Relaxed structures: Pnnm RuAs2(001) on R3m MoS2(0001)

1 cell of RuAs2(001) on 4 of MoS2(0001), with [100] along [10-10]; the film is strained by +2.6% and +1.4% in the plane and −0.9% along its normal. The learned potential PET-MAD placed the film on the substrate, for up to three pairs of terminations. DFT then relaxed up to 6 Å on each side of the interface, with the rest of the substrate held and the rest of the film rigid, and the same atoms of each slab alone.

The interface (30 As, 16 Mo, 15 Ru and 32 S atoms), relaxed in r2SCAN+rVV10:
93
Lattice="0 5.5037 0 -6.3551 0 0 0 0 57.6" pbc="T T F"
S -4.768 0.926 6.577
S -1.591 0.926 6.577
S -3.18 3.678 6.577
S -0.002 3.678 6.577
Mo -3.18 0.008 8.131
Mo -0.003 0.008 8.131
Mo -4.769 2.76 8.131
Mo -1.591 2.76 8.131
S -4.768 0.927 9.685
S -1.591 0.927 9.685
S -3.179 3.679 9.685
S -0.002 3.679 9.685
S -3.178 0 12.72
S 0 0 12.72
S -4.766 2.752 12.72
S -1.589 2.752 12.72
Mo -3.178 1.835 14.274
Mo 0 1.835 14.274
Mo -4.766 4.586 14.274
Mo -1.589 4.586 14.274
S -3.178 0 15.829
S 0 0 15.829
S -4.766 2.752 15.829
S -1.589 2.752 15.829
S -3.178 1.835 18.922
S 0 1.835 18.922
S -4.766 4.586 18.922
S -1.589 4.586 18.922
Mo -4.766 0.917 20.477
Mo -1.589 0.917 20.477
Mo -3.178 3.669 20.477
Mo 0 3.669 20.477
S -3.178 1.835 22.032
S 0 1.835 22.032
S -4.766 4.586 22.032
S -1.589 4.586 22.032
S -4.73 0.913 25.065
S -1.542 0.923 25.097
S -3.145 3.649 25.089
S -0.015 3.676 25.065
Mo -3.126 0 26.63
Mo -4.807 2.761 26.59
Mo -6.322 5.485 26.639
Mo -1.537 2.741 26.668
S -4.724 0.933 28.12
S -3.205 3.65 28.107
S -1.521 0.83 28.293
S -0.05 3.733 28.313
Ru -0.874 5.057 30.437
As -4.933 0.462 30.548
As -3.128 4.108 30.558
As -1.719 1.345 31.847
As -0.026 3.251 31.833
Ru -4.043 2.297 31.931
As -4.908 0.476 33.404
As -3.189 4.125 33.409
Ru -0.87 5.052 33.389
Ru -4.046 2.301 34.848
As -1.716 1.362 34.854
As -0.021 3.237 34.851
As -4.897 0.482 36.342
As -3.194 4.119 36.341
Ru -0.87 5.05 36.341
As -1.721 1.368 37.823
Ru -4.047 2.303 37.824
As -0.02 3.232 37.823
As -4.897 0.482 39.306
As -3.194 4.119 39.306
Ru -0.87 5.05 39.306
As -1.721 1.368 40.787
Ru -4.047 2.303 40.788
As -0.02 3.232 40.788
As -4.897 0.482 42.271
As -3.194 4.119 42.27
Ru -0.87 5.05 42.27
As -1.721 1.368 43.752
Ru -4.047 2.303 43.752
As -0.02 3.232 43.752
As -4.897 0.482 45.235
As -3.194 4.119 45.235
Ru -0.87 5.05 45.235
As -1.714 1.365 46.715
Ru -4.045 2.3 46.725
As -0.019 3.238 46.716
As -4.906 0.47 48.187
As -3.183 4.125 48.188
Ru -0.869 5.05 48.169
As -1.714 1.363 49.707
Ru -4.047 2.296 49.667
As -0.018 3.238 49.708
Ru -0.871 5.05 50.985
As -4.938 0.426 51.071
As -3.158 4.168 51.068

The strained slab of Pnnm RuAs2(001) alone (30 As and 15 Ru atoms), relaxed in r2SCAN+rVV10:
45
Lattice="0 5.5037 0 -6.3551 0 0 0 0 33.6" pbc="T T F"
As -4.926 0.428 6.493
As -3.131 4.18 6.493
Ru -0.851 5.056 6.553
As -1.713 1.335 7.875
Ru -4.028 2.304 7.915
As -6.343 3.273 7.875
As -4.883 0.489 9.388
As -3.174 4.121 9.387
Ru -0.851 5.056 9.416
As -1.703 1.368 10.869
Ru -4.028 2.305 10.864
As -6.354 3.24 10.87
As -4.879 0.487 12.353
As -3.175 4.124 12.352
Ru -0.851 5.055 12.352
As -1.702 1.373 13.834
Ru -4.028 2.308 13.835
As -0.002 3.237 13.834
As -4.879 0.487 15.317
As -3.175 4.124 15.317
Ru -0.851 5.055 15.317
As -1.702 1.373 16.798
Ru -4.028 2.308 16.799
As -0.002 3.237 16.799
As -4.879 0.487 18.282
As -3.175 4.124 18.281
Ru -0.851 5.055 18.281
As -1.702 1.373 19.763
Ru -4.028 2.308 19.763
As -0.002 3.237 19.763
As -4.879 0.487 21.246
As -3.175 4.124 21.245
Ru -0.851 5.055 21.246
As -1.696 1.37 22.726
Ru -4.026 2.305 22.736
As 0 3.244 22.727
As -4.887 0.475 24.198
As -3.164 4.13 24.199
Ru -0.85 5.055 24.18
As -1.695 1.368 25.718
Ru -4.028 2.301 25.678
As -6.354 3.244 25.719
Ru -0.852 5.055 26.996
As -4.919 0.431 27.082
As -3.14 4.173 27.079
